Relaxed structures: amorphous SiO2/HfO2 with an oxide layer of 75% Ga and 25% Lu

Each slab has the added oxide between SiO2 below and HfO2 above. Learned potentials melted, quenched and relaxed it. DFT then relaxed only its middle, for up to 12 steps.

A slab (Ga6Hf24Lu2O108Si24), relaxed in r2SCAN:
164
Lattice="10.5 0 0 0 10.5 0 0 0 29" pbc="T T F"
O 2.121 7.28 5.447
O 0.8 4.905 5.463
O 0.813 2.128 5.808
O 10.127 7.461 5.818
O 3.674 9.359 5.752
O 4.831 1.484 5.856
O 3.021 3.514 5.923
Si 0.868 6.426 6.03
O 6.137 9.443 6.087
Si 1.425 3.586 6.211
O 0.05 10.174 6.221
Si 4.831 10.38 6.33
Si 3.241 7.932 6.418
Si 4.372 2.923 6.612
O 5.405 4.219 6.596
O 4.287 6.705 6.603
O 6.742 6.724 6.839
Si 9.913 8.779 6.771
Si 0.687 0.964 6.958
O 8.355 8.876 7.001
Si 6.857 8.357 7.083
Si 5.452 5.758 7.21
O 1.055 6.288 7.649
O 2.126 0.716 7.701
O 1.073 3.748 7.786
O 2.691 8.242 7.936
O 4.603 10.493 7.923
O 10.264 1.556 8.182
O 4.023 2.496 8.155
O 0.096 8.623 8.233
Si 1.317 7.613 8.539
Si 3.498 0.993 8.553
O 6.269 8.581 8.569
O 5.309 5.519 8.816
Si 0.381 2.865 8.941
O 9.579 3.333 9.811
O 1.648 2.681 9.984
O 3.39 0.72 10.121
O 1.185 7.29 10.1
Si 6.333 8.669 10.164
Si 5.39 6.005 10.343
O 6.481 7.136 10.642
O 7.585 9.495 10.699
O 3.897 6.505 10.751
O 4.975 9.261 10.756
O 7.165 2.875 10.97
Si 8.782 2.649 11.073
O 9.018 1.028 11.174
O 4.284 2.768 11.219
Si 2.634 2.939 11.26
O 2.385 9.243 11.282
Si 3.735 10.118 11.29
O 5.758 4.854 11.372
Si 1.389 8.033 11.521
Si 5.768 3.286 11.705
O 2.446 4.495 11.681
Si 7.93 0.02 11.891
Si 3.106 5.901 12.019
O 0.09 8.57 12.273
O 9.477 3.182 12.434
O 1.968 2.117 12.502
O 1.979 6.91 12.506
O 6.732 0.814 12.562
O 3.967 0.18 12.757
Ga 0.229 2.151 13.187
O 8.582 9.719 13.167
O 4.13 5.821 13.309
O 5.744 3.223 13.364
Si 10.123 9.452 13.536
O 0.414 0.356 13.695
Lu 2.94 1.081 14.257
Ga 4.64 4.329 14.321
O 5.817 8.262 14.504
Lu 6.602 1.407 14.561
Ga 4.47 7.125 14.662
O 3.308 3.207 14.761
O 0.478 2.893 14.9
O 2.88 7.946 14.908
O 10.252 8.528 14.92
O 7.935 2.826 15.158
O 4.705 0.901 15.644
O 4.878 5.567 15.699
Ga 6.94 8.839 15.714
O 7.812 10.457 15.702
O 2.026 10.363 15.826
Ga 9.466 3.005 15.938
Ga 1.931 3.664 15.868
O 1.451 5.368 16.136
Si 2.672 8.896 16.149
O 8.153 7.499 16.244
Si 9.686 8.062 16.348
O 4.029 8.997 17.044
O 1.959 2.249 17.126
O 9.814 1.58 17.289
O 1.628 8.474 17.339
O 9.529 4.21 17.389
O 10.151 6.868 17.428
O 9.736 9.382 17.399
Hf 4.819 0.391 17.542
O 6.502 9.495 17.546
O 6.528 1.578 17.562
O 6.613 4.323 17.556
Hf 1.079 0.438 17.659
Hf 8.136 0.436 17.762
O 3.116 4.293 17.792
Hf 4.827 5.411 17.78
Hf 8.124 5.718 17.911
Hf 1.623 5.83 18.034
O 6.256 6.796 18.091
O 2.934 0.279 18.437
O 3.441 6.791 18.374
O 4.626 1.997 19.01
Hf 2.731 2.734 19.054
Hf 6.445 3.013 19.104
Hf 9.874 3.046 19.107
Hf 2.885 8.663 19.071
Hf 10.111 8.225 19.218
Hf 6.628 8.376 19.216
O 8.232 1.91 19.325
O 8.366 7.162 19.331
O 0.938 1.782 19.366
O 1.12 4.387 19.452
O 1.014 9.73 19.548
O 8.206 9.724 19.533
O 4.974 4.527 19.619
O 8.239 4.511 19.589
O 1.224 7.175 19.573
O 4.804 9.386 19.591
O 2.957 3.282 21.234
O 6.455 3.284 21.236
O 9.956 3.279 21.238
O 9.956 8.528 21.249
O 2.957 8.53 21.25
O 6.455 8.532 21.25
O 2.957 0.556 21.438
O 6.46 0.557 21.44
O 9.957 0.551 21.442
O 2.956 5.809 21.435
O 6.462 5.809 21.44
O 9.959 5.806 21.436
Hf 1.207 4.694 21.72
Hf 4.708 4.697 21.72
Hf 8.209 4.694 21.724
Hf 1.208 9.942 21.734
Hf 4.707 9.944 21.734
Hf 8.206 9.942 21.736
Hf 2.958 2.033 22.82
Hf 6.458 2.032 22.821
Hf 9.958 2.028 22.822
Hf 2.958 7.275 22.829
Hf 6.459 7.277 22.831
Hf 9.959 7.275 22.829
O 1.21 3.323 23.191
O 4.704 3.324 23.191
O 8.204 3.321 23.193
O 4.707 6.129 23.249
O 1.208 8.57 23.205
O 4.706 8.57 23.205
O 8.203 8.569 23.207
O 1.208 0.884 23.252
O 4.708 0.885 23.25
O 8.208 0.883 23.255
O 1.207 6.128 23.251
O 8.213 6.128 23.254

A slab (Ga6Hf24Lu2O108Si24), relaxed in r2SCAN:
164
Lattice="10.5 0 0 0 10.5 0 0 0 29" pbc="T T F"
O 8.537 1.519 5.386
O 7.627 9.33 5.422
O 7.318 6.586 5.488
O 9.685 7.836 5.618
O 0.241 3.421 5.728
O 8.149 4.062 5.66
O 1.026 5.926 5.892
Si 9.214 2.897 6.045
O 5.529 4.662 6.032
Si 7.677 0.293 6.116
Si 8.112 7.9 6.052
Si 7.079 5.138 6.222
O 2.837 4.144 6.28
O 6.146 0.677 6.55
Si 1.261 4.443 6.529
Si 0.442 7.311 6.47
O 1.574 8.473 6.736
Si 4.309 4.074 6.958
O 4.557 2.524 7.27
O 8.451 0.153 7.534
O 9.367 2.627 7.643
O 7.882 7.853 7.673
O 7.405 5.312 7.814
Si 5.653 1.527 7.869
O 10.353 6.924 7.921
O 3.285 7.091 8.034
O 0.984 4.418 8.149
Si 2.449 8.462 8.12
Si 8.473 1.536 8.403
O 4.376 4.827 8.393
O 7.002 2.208 8.472
O 3.362 9.729 8.468
Si 7.291 6.694 8.662
O 5.745 7.101 8.81
Si 4.351 6.326 8.969
O 5.046 0.867 9.213
Si 0.167 7.585 9.382
O 1.439 8.557 9.36
Si 0.788 4.705 9.714
Si 3.936 10.377 9.833
O 8.857 0.8 9.864
O 9.52 8.582 9.879
O 8.068 6.353 10.016
O 0.783 6.279 10.123
O 9.801 4.219 10.188
O 2.01 4.009 10.543
O 3.775 6.509 10.465
Si 8.736 9.806 10.589
O 4.614 9.179 10.66
O 7.216 9.241 10.711
O 2.908 0.609 10.866
Si 8.728 5.207 10.958
Si 5.898 8.915 11.603
O 7.656 4.303 11.701
O 9.63 6.116 11.997
Si 4.29 6.462 11.993
O 5.703 7.303 12.031
Si 2.631 4.07 12.052
O 9.357 9.859 12.09
O 4.068 4.849 12.262
Si 2.512 0.976 12.42
O 2.839 2.574 12.606
O 0.911 0.82 12.675
O 5.886 9.923 12.84
O 1.516 4.932 12.894
Si 9.958 0.371 13.188
Si 0.087 5.594 13.183
O 3.408 7.154 13.214
O 3.204 0.061 13.544
O 8.92 1.534 13.472
Lu 8.022 3.339 13.463
O 9.615 4.571 13.98
O 0.127 6.802 14.303
Ga 4.839 10.179 14.285
O 10.094 10.091 14.699
O 7.178 6.442 14.804
Si 3.778 7.118 14.801
O 6.419 3.454 14.906
O 4.828 8.385 15.115
O 7.081 9.627 15.122
Ga 9.011 6.148 15.19
O 4.447 5.73 15.282
Ga 6.166 5.122 15.649
Lu 0.703 8.434 15.642
O 4.898 0.924 15.678
Ga 6.633 8.002 15.662
O 2.621 7.592 15.825
Ga 8.561 10.246 15.816
Ga 6.355 1.978 15.99
O 9.122 7.755 16.233
O 8.685 4.755 16.295
O 8.131 1.498 16.378
O 6.115 7.553 17.387
O 6.013 5.061 17.485
O 2.868 9.86 17.5
O 5.557 2.521 17.627
O 0.345 9.325 17.603
O 2.98 2.803 17.661
O 0.191 2.736 17.771
O 0.433 6.3 17.792
Hf 4.067 8.221 17.81
O 5.357 9.911 17.846
O 8.404 9.858 17.79
Hf 4.033 0.982 17.898
Hf 9.664 4.593 17.938
O 3.43 6.233 18.006
Hf 4.148 4.403 18.065
Hf 9.181 1.358 18.252
Hf 9.347 7.924 18.288
O 8.314 3.192 18.655
O 8.435 6.011 18.706
Hf 6.545 6.418 19.102
Hf 1.484 9.754 19.217
Hf 1.559 2.763 19.293
Hf 6.71 9.748 19.286
O 2.595 0.991 19.416
Hf 6.559 2.676 19.397
Hf 1.71 6.263 19.362
O 2.662 8.121 19.367
O 7.739 0.998 19.603
O 2.74 4.439 19.589
O 7.796 8.122 19.591
O 0.06 0.94 19.707
O 5.215 1.1 19.742
O 5.46 4.494 19.75
O 5.247 8.012 19.697
O 0.232 4.515 19.791
O 0.167 8.015 19.829
O 1.252 2.762 21.435
O 6.5 2.767 21.414
O 1.251 6.266 21.438
O 6.498 6.271 21.417
O 1.252 9.768 21.436
O 6.497 9.777 21.413
O 3.971 2.769 21.618
O 9.225 2.763 21.622
O 3.968 6.27 21.614
O 9.225 6.267 21.625
O 3.968 9.77 21.616
O 9.225 9.766 21.62
Hf 5.088 1.02 21.897
Hf 10.343 1.015 21.917
Hf 5.087 4.52 21.898
Hf 10.34 4.515 21.92
Hf 5.085 8.021 21.896
Hf 10.341 8.018 21.919
Hf 2.507 2.766 23.017
Hf 7.748 2.765 23.003
Hf 2.507 6.267 23.017
Hf 7.748 6.268 23.004
Hf 2.507 9.768 23.018
Hf 7.748 9.768 23.002
O 1.212 1.019 23.394
O 3.656 1.016 23.434
O 6.456 1.024 23.374
O 8.898 1.014 23.436
O 1.21 4.517 23.394
O 3.654 4.519 23.432
O 6.455 4.522 23.371
O 8.894 4.515 23.435
O 1.211 8.019 23.394
O 3.655 8.018 23.433
O 6.455 8.027 23.367
O 8.895 8.018 23.437

A slab (Ga6Hf24Lu2O108Si24), relaxed in r2SCAN:
164
Lattice="10.5 0 0 0 10.5 0 0 0 29" pbc="T T F"
O 0.289 7.352 5.471
O 8.168 8.371 5.47
O 7.539 0.433 5.63
O 5.524 9.154 5.601
O 8.546 5.795 5.679
O 2.95 8.216 5.676
O 7.878 3.098 6.005
Si 9.219 7.242 6.004
Si 7.068 9.426 6.071
O 3.415 0.221 6.332
Si 4.06 9.236 6.33
O 9.895 1.526 6.398
O 10.325 4.081 6.376
Si 1.636 7.568 6.397
Si 8.265 1.59 6.506
O 1.94 2.366 6.525
Si 8.732 4.411 6.498
Si 0.412 2.685 6.941
O 2.099 6.208 7.17
Si 2.875 1.327 7.375
O 9.375 7.399 7.621
O 1.203 8.597 7.587
O 7.112 9.356 7.703
O 4.313 8.902 7.882
O 4.19 2.051 8.021
O 8.316 4.594 8.041
O 7.849 1.303 8.085
O 9.588 9.929 8.335
Si 10.303 8.498 8.385
O 1.874 0.763 8.565
O 0.317 2.795 8.57
O 5.764 4.244 8.57
O 3.12 4.274 8.595
Si 2.657 5.803 8.645
Si 8.041 10.284 8.671
Si 4.426 3.384 8.924
O 3.954 6.67 9.101
Si 7.219 4.452 9.204
Si 4.359 8.201 9.329
Si 1.092 1.783 9.609
O 1.517 5.971 9.775
O 0.026 8.145 9.931
O 7.218 5.878 9.983
O 5.848 8.219 9.959
O 7.687 9.985 10.234
O 7.512 3.367 10.338
O 3.389 8.858 10.442
O 4.556 3.168 10.509
O 0.279 0.788 10.615
O 1.946 2.764 10.573
Si 0.509 6.816 10.684
O 9.702 5.909 10.961
Si 6.861 8.822 11.041
Si 8.141 6.117 11.261
O 4.006 0.906 11.747
O 7.791 7.646 11.718
Si 4.752 2.289 11.81
O 9.145 2.324 11.772
Ga 4.034 9.633 11.899
Si 7.735 3.109 11.971
Si 10.229 1.177 12.098
O 1.096 7.204 12.139
O 6.293 2.293 12.224
Ga 1.876 3.144 12.316
O 5.958 9.42 12.276
O 7.913 4.872 12.359
O 9.605 10.398 12.873
O 3.848 3.115 13.043
O 1.304 4.698 12.984
O 0.881 1.829 13.077
Si 1.159 6.222 13.432
O 3.568 9.246 13.645
O 7.957 2.971 13.753
O 2.48 6.724 14.225
O 10.256 6.306 14.307
Hf 8.837 4.619 14.397
Lu 5.808 9.811 14.485
O 5.07 1.392 14.618
Ga 9.533 10.34 14.647
Si 4.144 2.725 14.656
Si 3.36 7.987 14.673
O 7.736 6.291 14.776
O 4.966 7.576 14.778
O 7.756 0.24 15.159
O 2.742 2.653 15.376
O 10.3 3.726 15.353
Lu 6.912 2.25 15.464
O 0.5 0.548 15.574
O 5.011 3.754 15.621
Ga 9.128 7.284 15.646
Ga 6.339 6.952 15.749
O 10.104 8.814 15.651
Hf 0.947 2.396 16.011
O 7.807 4.068 16.115
O 7.499 8.35 16.111
O 2.771 8.52 16.068
O 5.389 9.745 16.58
O 9.217 6.315 17.299
Ga 3.799 9.385 17.334
Hf 0.417 9.737 17.313
O 9.313 0.703 17.419
O 6.564 1.359 17.403
O 2.809 5.515 17.408
O 5.954 6.117 17.361
Hf 7.479 9.966 17.438
Hf 4.463 4.505 17.541
O 2.392 0.064 17.675
Hf 7.885 4.779 17.943
O 0.992 2.466 18.013
O 1.041 8.057 18.343
O 9.227 8.966 18.318
O 3.89 2.814 18.413
O 6.201 3.83 18.61
O 3.976 8.12 18.684
O 9.058 3.573 18.821
Hf 2.453 6.695 18.939
O 6.632 8.901 18.863
Hf 2.475 1.491 19.075
Hf 9.547 1.727 19.106
Hf 5.84 1.904 19.131
Hf 9.703 7.197 19.071
Hf 5.802 7.237 19.181
O 7.752 6.196 19.528
O 0.672 0.53 19.637
O 4.295 0.618 19.62
O 7.7 0.893 19.614
O 4.272 5.717 19.573
O 0.703 5.882 19.642
O 2.478 1.833 21.256
O 5.974 1.83 21.255
O 9.477 1.828 21.255
O 2.47 7.082 21.251
O 5.977 7.079 21.253
O 9.479 7.079 21.253
O 2.475 4.555 21.446
O 5.977 4.553 21.446
O 9.477 4.55 21.442
O 2.477 9.807 21.447
O 5.976 9.803 21.445
O 9.477 9.803 21.444
Hf 0.727 0.423 21.738
Hf 4.227 0.424 21.739
Hf 7.727 0.421 21.737
Hf 0.725 5.673 21.735
Hf 4.226 5.671 21.734
Hf 7.728 5.67 21.735
Hf 2.476 3.088 22.839
Hf 5.976 3.086 22.838
Hf 9.476 3.086 22.837
Hf 2.475 8.336 22.835
Hf 5.976 8.336 22.834
Hf 9.477 8.335 22.835
O 0.727 1.795 23.21
O 4.227 1.796 23.211
O 7.726 1.794 23.206
O 0.726 7.044 23.208
O 4.222 7.046 23.202
O 7.728 7.044 23.205
O 0.724 4.237 23.264
O 4.226 4.238 23.264
O 7.728 4.237 23.265
O 0.725 9.486 23.265
O 4.227 9.486 23.264
O 7.725 9.485 23.264

A slab (Ga6Hf24Lu2O108Si24), relaxed in r2SCAN:
164
Lattice="10.5 0 0 0 10.5 0 0 0 29" pbc="T T F"
O 8.62 4.161 5.383
O 0.747 5.16 5.54
O 5.714 4.137 5.575
O 2.702 7.331 5.668
O 5.277 7.773 5.854
O 3.892 2.138 6.002
O 7.341 6.293 5.992
Si 7.195 4.681 6.053
Si 10.064 4.243 6.202
O 3.81 9.864 6.18
O 3.202 4.806 6.291
Si 2.022 5.938 6.257
Si 4.367 3.67 6.425
Si 3.845 8.242 6.422
O 0.061 2.708 6.551
O 7.486 8.92 6.64
Si 6.628 7.547 6.708
O 9.301 0.423 6.821
Si 3.911 0.792 6.96
Si 8.727 9.537 7.472
O 7.202 4.192 7.591
O 1.394 6.51 7.64
O 9.757 8.275 7.554
Si 9.943 1.676 7.675
O 9.688 4.899 7.653
O 2.667 0.768 7.971
O 5.21 1.019 7.956
O 4.679 3.568 8.014
O 3.847 7.892 8.026
O 6.277 7.185 8.275
Si 0.535 7.675 8.36
Si 8.517 4.153 8.51
O 8.979 2.593 8.627
O 1.433 8.998 8.604
O 0.371 0.977 8.807
Si 5.148 2.332 8.943
O 8.257 10.079 8.922
Si 1.675 0.043 9.008
Si 4.896 7.31 9.133
O 8.023 4.955 9.785
O 6.465 2.585 9.884
O 0.218 7.067 9.858
O 5.101 8.728 9.912
O 4.054 2.031 10.125
O 4.471 6.293 10.312
O 2.3 0.194 10.472
Si 8.42 10.203 10.526
O 10.378 4.612 10.878
O 8.342 1.219 11.032
O 9.801 9.484 10.955
Si 3.511 0.965 11.2
Si 8.76 4.765 11.187
Si 0.009 6.23 11.216
Si 5.629 9.19 11.336
O 7.18 9.516 11.297
Si 7.159 2.275 11.36
O 8.945 6.253 11.836
O 4.628 10.391 11.788
O 8.086 3.539 11.932
Si 4.74 6.51 11.932
O 1.694 8.825 12.053
O 5.52 7.901 12.329
Si 0.244 9.612 12.276
O 5.532 5.209 12.402
O 0.987 6.403 12.473
O 0.42 0.668 12.551
O 3.065 1.691 12.592
O 6.176 1.929 12.554
O 3.428 6.798 12.852
Si 1.991 7.551 13.009
O 10.098 8.77 13.503
Ga 1.486 1.577 13.657
O 0.57 3.226 13.888
Lu 4.753 1.59 14.095
Ga 5.985 4.919 14.102
Ga 9.352 3.638 14.361
O 7.674 4.229 14.427
O 2.063 8.075 14.553
O 5.322 3.459 15.006
O 3.755 10.36 15.03
O 2.677 2.268 15.113
Ga 0.417 8.972 15.112
O 0.902 0.365 15.234
Lu 4.43 8.227 15.154
O 6.425 8.998 15.201
O 5.692 6.257 15.326
O 10.088 4.946 15.498
O 8.931 2.219 15.561
O 2.537 5.441 15.627
Ga 7.044 2.935 15.713
Hf 1.435 3.892 15.677
O 9.14 9.68 15.841
O 6.29 1.29 16.085
Si 7.713 8.91 16.102
Hf 2.625 0.633 16.508
O 8.036 7.364 16.666
O 0.434 7.775 16.685
Hf 9.904 0.919 16.766
Hf 9.789 6.264 17.021
O 1.026 2.349 17.136
O 4.203 7.234 17.111
O 7.248 4.181 17.208
Hf 5.825 5.809 17.278
Ga 2.701 5.998 17.365
O 4.059 9.701 17.405
O 7.372 9.663 17.553
O 0.976 10.231 17.6
O 4.155 4.742 17.695
O 0.88 4.948 17.659
Hf 5.666 0.435 17.754
O 3.852 1.715 17.771
O 9.261 1.994 18.398
O 2.289 7.149 18.753
O 6.148 7.131 18.757
Hf 0.549 3.361 18.901
O 9.505 7.099 18.865
Hf 4.093 8.36 18.931
Hf 0.732 8.631 18.872
O 6.131 1.927 18.983
Hf 4.319 3.229 19.003
Hf 7.691 3.225 18.996
Hf 7.834 8.28 19.037
O 9.377 4.366 19.446
O 2.424 3.839 19.485
O 5.992 4.418 19.483
O 5.791 9.622 19.475
O 9.444 9.578 19.46
O 2.479 9.516 19.552
O 0.678 3.137 21.103
O 4.177 3.142 21.101
O 7.685 3.137 21.103
O 0.682 8.386 21.111
O 4.181 8.391 21.108
O 7.69 8.386 21.111
O 0.677 0.414 21.306
O 4.179 0.416 21.3
O 7.682 0.413 21.305
O 0.68 5.665 21.304
O 4.181 5.669 21.296
O 7.682 5.665 21.3
Hf 2.431 4.554 21.584
Hf 5.93 4.555 21.584
Hf 9.431 4.552 21.588
Hf 2.428 9.803 21.593
Hf 5.929 9.803 21.592
Hf 9.431 9.8 21.597
Hf 0.678 1.892 22.691
Hf 4.178 1.892 22.685
Hf 7.68 1.889 22.689
Hf 0.681 7.137 22.695
Hf 4.183 7.139 22.69
Hf 7.684 7.136 22.694
O 2.429 0.746 23.115
O 5.927 0.746 23.113
O 9.428 0.744 23.119
O 2.428 3.187 23.059
O 5.927 3.186 23.055
O 9.429 3.185 23.064
O 2.435 5.992 23.112
O 5.931 5.992 23.111
O 9.43 5.99 23.116
O 2.43 8.435 23.067
O 5.932 8.434 23.064
O 9.434 8.433 23.073

A slab (Ga6Hf24Lu2O108Si24), relaxed in r2SCAN:
164
Lattice="10.5 0 0 0 10.5 0 0 0 28" pbc="T T F"
O 6.755 5.609 5.01
O 3.919 6.022 5.001
O 9.316 6.219 5.018
O 10.026 8.776 5.017
O 8.464 3.611 5.185
O 1.366 6.71 5.183
O 8.96 0.891 5.399
Si 8.218 5.173 5.584
Si 10.4 7.28 5.585
O 2.693 2.35 5.697
Si 5.292 5.45 5.684
O 5.055 3.831 5.751
O 0.951 0.298 5.865
Si 9.948 10.167 5.867
Si 2.692 6.386 6.035
Si 8.991 2.382 6.104
O 4.995 1.237 6.392
Si 4.161 2.634 6.369
O 0.071 2.704 6.376
Si 1.38 1.749 6.463
O 3.12 7.67 6.929
O 5.299 9.043 7.003
O 2.547 5.173 7.128
O 5.401 6.365 7.051
O 8.339 5.241 7.203
O 10.437 7.407 7.215
O 9.418 9.768 7.365
Si 5.199 0.071 7.518
O 8.08 2.36 7.458
Si 4.609 7.704 7.586
O 3.86 3.095 7.891
O 1.715 1.569 8.026
O 6.625 0.3 8.226
Si 9.597 8.398 8.215
O 3.906 0.121 8.496
Si 3.162 4.442 8.456
O 8.208 7.57 8.484
Si 8.342 5.941 8.644
Si 7.572 1.526 8.726
Si 2.621 0.876 9.213
O 4.784 7.738 9.175
O 4.294 5.16 9.342
O 9.725 5.384 9.334
O 1.776 4.333 9.369
O 8.775 0.85 9.548
O 0.044 8.422 9.497
O 7.135 5.599 9.634
O 6.806 2.547 9.769
O 1.617 10.385 10.096
Si 0.42 4.685 10.222
Si 4.405 6.539 10.183
O 3.185 1.907 10.319
O 2.952 6.908 10.678
Si 0.63 9.275 10.719
O 10.358 3.382 11.007
Ga 8.285 0.391 11.19
Si 6.977 5.886 11.215
Si 6.698 2.856 11.368
O 0.723 5.795 11.392
O 5.471 6.449 11.397
O 9.692 9.614 11.51
O 7.229 9.511 11.703
Si 3.634 2.317 11.838
O 7.046 4.383 11.845
Si 1.861 6.829 11.836
O 8.08 6.967 11.799
O 5.293 2.282 11.878
O 1.311 8.371 11.875
O 7.971 2.01 12.065
O 3.183 3.82 12.211
Si 8.397 8.535 12.226
Ga 9.633 2.925 12.582
O 2.985 1.246 12.888
O 2.543 6.487 13.247
O 10.33 1.573 13.689
O 8.88 8.695 13.706
O 9.208 3.985 13.979
Hf 3.14 4.517 14.123
Hf 1.638 1.216 14.37
O 4.936 8.116 14.509
O 4.86 3.795 14.58
O 1.926 3.144 14.711
Ga 8.867 5.552 14.81
O 10.191 6.737 14.909
Lu 2.934 7.892 14.9
O 7.192 6.546 15.038
O 1.735 9.712 15.152
O 7.431 1.964 15.403
Si 6.214 7.833 15.397
Hf 9.366 8.418 15.621
O 7.148 9.192 15.555
O 2.788 5.902 15.698
Lu 9.465 2.65 15.799
Ga 5.785 2.879 15.797
Ga 6.831 0.391 16.173
O 5.106 1.175 16.403
O 0.994 1.377 16.432
O 8.603 4.63 16.455
O 5.716 7.35 16.912
O 9.694 10.092 16.853
O 5.955 4.21 17.114
O 0.693 4.28 17.137
O 8.432 7.477 17.089
O 0.523 7.795 17.082
O 3.03 8.309 17.282
Hf 1.464 9.794 17.275
Hf 7.211 5.835 17.391
Hf 1.682 6.023 17.355
O 3.369 3.219 17.641
Ga 1.865 2.284 17.786
O 7.073 0.512 17.981
O 9.018 2.414 17.959
O 2.854 0.552 18.119
Hf 4.896 0.756 18.471
Hf 9.829 4.12 18.634
O 3.292 5.891 18.564
Hf 4.499 7.615 18.559
Hf 8.971 0.335 18.69
Hf 4.629 4.228 18.674
Hf 9.623 7.663 18.744
O 8.519 5.735 18.903
O 0.547 6.008 19.131
O 5.826 5.994 19.071
O 5.279 9.385 19.066
O 0.482 9.485 19.077
O 5.582 2.471 19.207
O 0.757 2.593 19.204
O 8.358 9.106 19.249
O 4.573 0.672 20.787
O 9.823 0.677 20.785
O 4.577 4.173 20.787
O 9.826 4.178 20.786
O 4.579 7.678 20.79
O 9.83 7.67 20.788
O 1.848 0.672 20.98
O 7.098 0.673 20.984
O 1.852 4.173 20.983
O 7.102 4.174 20.981
O 1.857 7.672 20.981
O 7.104 7.671 20.983
Hf 0.734 2.423 21.268
Hf 5.983 2.424 21.271
Hf 0.736 5.923 21.271
Hf 5.987 5.922 21.272
Hf 0.737 9.421 21.267
Hf 5.985 9.421 21.272
Hf 3.319 0.671 22.37
Hf 8.569 0.673 22.369
Hf 3.319 4.17 22.371
Hf 8.571 4.173 22.371
Hf 3.323 7.671 22.372
Hf 8.573 7.671 22.371
O 4.611 2.422 22.739
O 9.861 2.425 22.737
O 4.614 5.92 22.74
O 9.865 5.922 22.743
O 4.614 9.423 22.745
O 9.863 9.425 22.735
O 2.17 2.42 22.797
O 7.421 2.424 22.798
O 2.173 5.923 22.801
O 7.424 5.922 22.8
O 2.172 9.42 22.797
O 7.423 9.421 22.798

A slab (Ga6Hf24Lu2O108Si24), relaxed in r2SCAN:
164
Lattice="10.5 0 0 0 10.5 0 0 0 29" pbc="T T F"
O 10.09 9.16 5.488
O 9.346 1.275 5.572
O 10.116 6.56 5.557
O 9.196 4.045 5.703
O 2.081 8.043 5.797
Si 0.441 7.893 6.069
O 7.469 5.895 6.238
Si 9.087 5.543 6.349
Si 9.2 10.285 6.263
O 4.703 9.292 6.387
O 7.614 9.796 6.36
Si 9.341 2.633 6.492
O 4.55 5.86 6.544
O 5.853 1.203 6.554
Si 3.198 8.731 6.869
Si 6.062 10.117 6.899
O 5.995 3.833 7.015
Si 6.083 5.442 7.011
O 0.166 2.857 7.395
Si 6.465 2.39 7.497
O 8.076 2.392 7.472
O 2.293 9.936 7.463
Si 3.392 6.002 7.745
O 0.282 7.858 7.71
O 10.027 10.475 7.669
O 1.754 5.787 7.812
O 9.614 5.577 7.925
O 3.493 7.612 8.022
Si 1.002 10.329 8.363
O 6.267 6.156 8.454
Si 0.398 6.431 8.521
O 6.15 9.936 8.516
O 3.85 4.76 8.715
O 1.461 1.271 8.944
Si 0.568 2.601 8.937
O 6.029 2.026 9.015
O 1.647 3.71 9.087
Si 6.72 0.554 9.568
O 8.368 0.62 9.651
O 0.408 9.756 9.816
Si 2.889 4.17 9.915
O 0.656 6.81 10.032
O 9.994 2.777 10.116
Si 6.13 6.086 10.097
O 6.749 4.628 10.493
Si 9.53 10.282 10.479
O 6.857 7.454 10.571
O 3.665 3.026 10.722
O 4.713 6.184 10.924
O 2.125 5.029 11.043
O 8.785 8.993 11.025
O 6.408 10.265 10.998
Si 7.232 8.754 11.423
Si 1.311 6.362 11.479
Si 9.683 2.61 11.695
O 9.908 0.857 11.804
O 8.097 2.814 11.862
Si 6.836 3.83 11.923
O 5.666 2.67 12.241
O 2.617 7.06 12.227
Si 4.065 3.078 12.295
Si 4.004 6.172 12.42
O 0.039 6.425 12.412
O 0.049 3.383 12.753
O 3.901 4.584 12.872
O 6.778 4.928 13.041
O 7.047 8.8 12.98
O 3.275 1.949 13.115
Lu 6.475 0.327 13.362
O 10.085 9.257 13.493
Si 10.047 0.329 13.559
O 4.827 6.812 13.666
O 0.949 0.973 13.998
O 8.663 0.982 14.066
Hf 9.955 7.333 14.125
Si 2.289 1.793 14.437
Ga 0.351 4.052 14.527
O 4.916 9.898 14.452
O 8.345 6.45 14.594
O 0.852 5.837 14.769
Hf 6.581 5.771 14.865
O 1.952 3.281 14.972
Ga 4.548 8.192 14.979
O 6.349 1.438 15.09
Ga 7.91 2.407 15.448
O 9.551 3.32 15.562
O 3.087 1.174 15.664
O 6.731 3.986 15.695
O 2.939 8.087 15.821
Ga 4.854 0.68 15.944
O 5.916 7.426 15.967
O 10.48 7.902 15.987
Ga 1.569 6.887 16.121
O 4.836 2.014 17.347
O 8.058 2.012 17.294
Lu 2.798 3.05 17.334
O 4.806 9.922 17.347
O 0.941 1.913 17.425
O 0.99 4.515 17.449
O 4.698 4.626 17.498
O 8.118 7.3 17.559
O 8.102 9.771 17.56
O 1.175 9.604 17.704
Hf 9.866 3.201 17.777
Hf 6.361 3.389 17.83
O 8.165 4.503 17.756
Hf 9.768 8.563 17.847
O 1.878 7.025 17.922
Hf 6.364 8.375 17.906
Ga 2.908 8.69 17.864
O 4.384 7.604 18.288
Hf 1.125 0.644 19.016
Hf 4.658 0.692 19.085
Hf 8.084 0.656 19.06
O 2.905 1.773 19.098
Hf 1.068 5.648 19.124
Hf 4.688 5.811 19.112
Hf 8.205 5.938 19.097
O 10.003 7.023 19.163
O 6.405 1.838 19.288
O 9.778 1.786 19.262
O 6.457 6.973 19.352
O 2.896 4.785 19.549
O 3.001 9.75 19.497
O 6.351 9.761 19.526
O 9.83 9.781 19.538
O 6.329 4.508 19.553
O 9.924 4.458 19.558
O 1.136 0.438 21.215
O 4.648 0.433 21.219
O 8.148 0.438 21.216
O 1.131 5.686 21.212
O 4.647 5.683 21.213
O 8.135 5.689 21.215
O 1.137 3.162 21.405
O 4.639 3.157 21.403
O 8.137 3.161 21.407
O 1.142 8.413 21.401
O 4.644 8.41 21.407
O 8.143 8.411 21.412
Hf 2.888 4.276 21.693
Hf 6.388 4.28 21.698
Hf 9.886 4.281 21.696
Hf 2.893 9.529 21.698
Hf 6.395 9.528 21.701
Hf 9.892 9.533 21.698
Hf 1.137 1.696 22.797
Hf 4.64 1.695 22.798
Hf 8.14 1.695 22.798
Hf 1.139 6.946 22.792
Hf 4.642 6.942 22.795
Hf 8.141 6.943 22.799
O 2.89 0.404 23.165
O 6.396 0.405 23.17
O 9.893 0.404 23.172
O 2.889 2.845 23.223
O 6.386 2.846 23.227
O 9.887 2.847 23.225
O 2.889 5.653 23.157
O 6.39 5.653 23.171
O 9.886 5.654 23.167
O 2.89 8.093 23.223
O 6.39 8.095 23.229
O 9.895 8.096 23.225
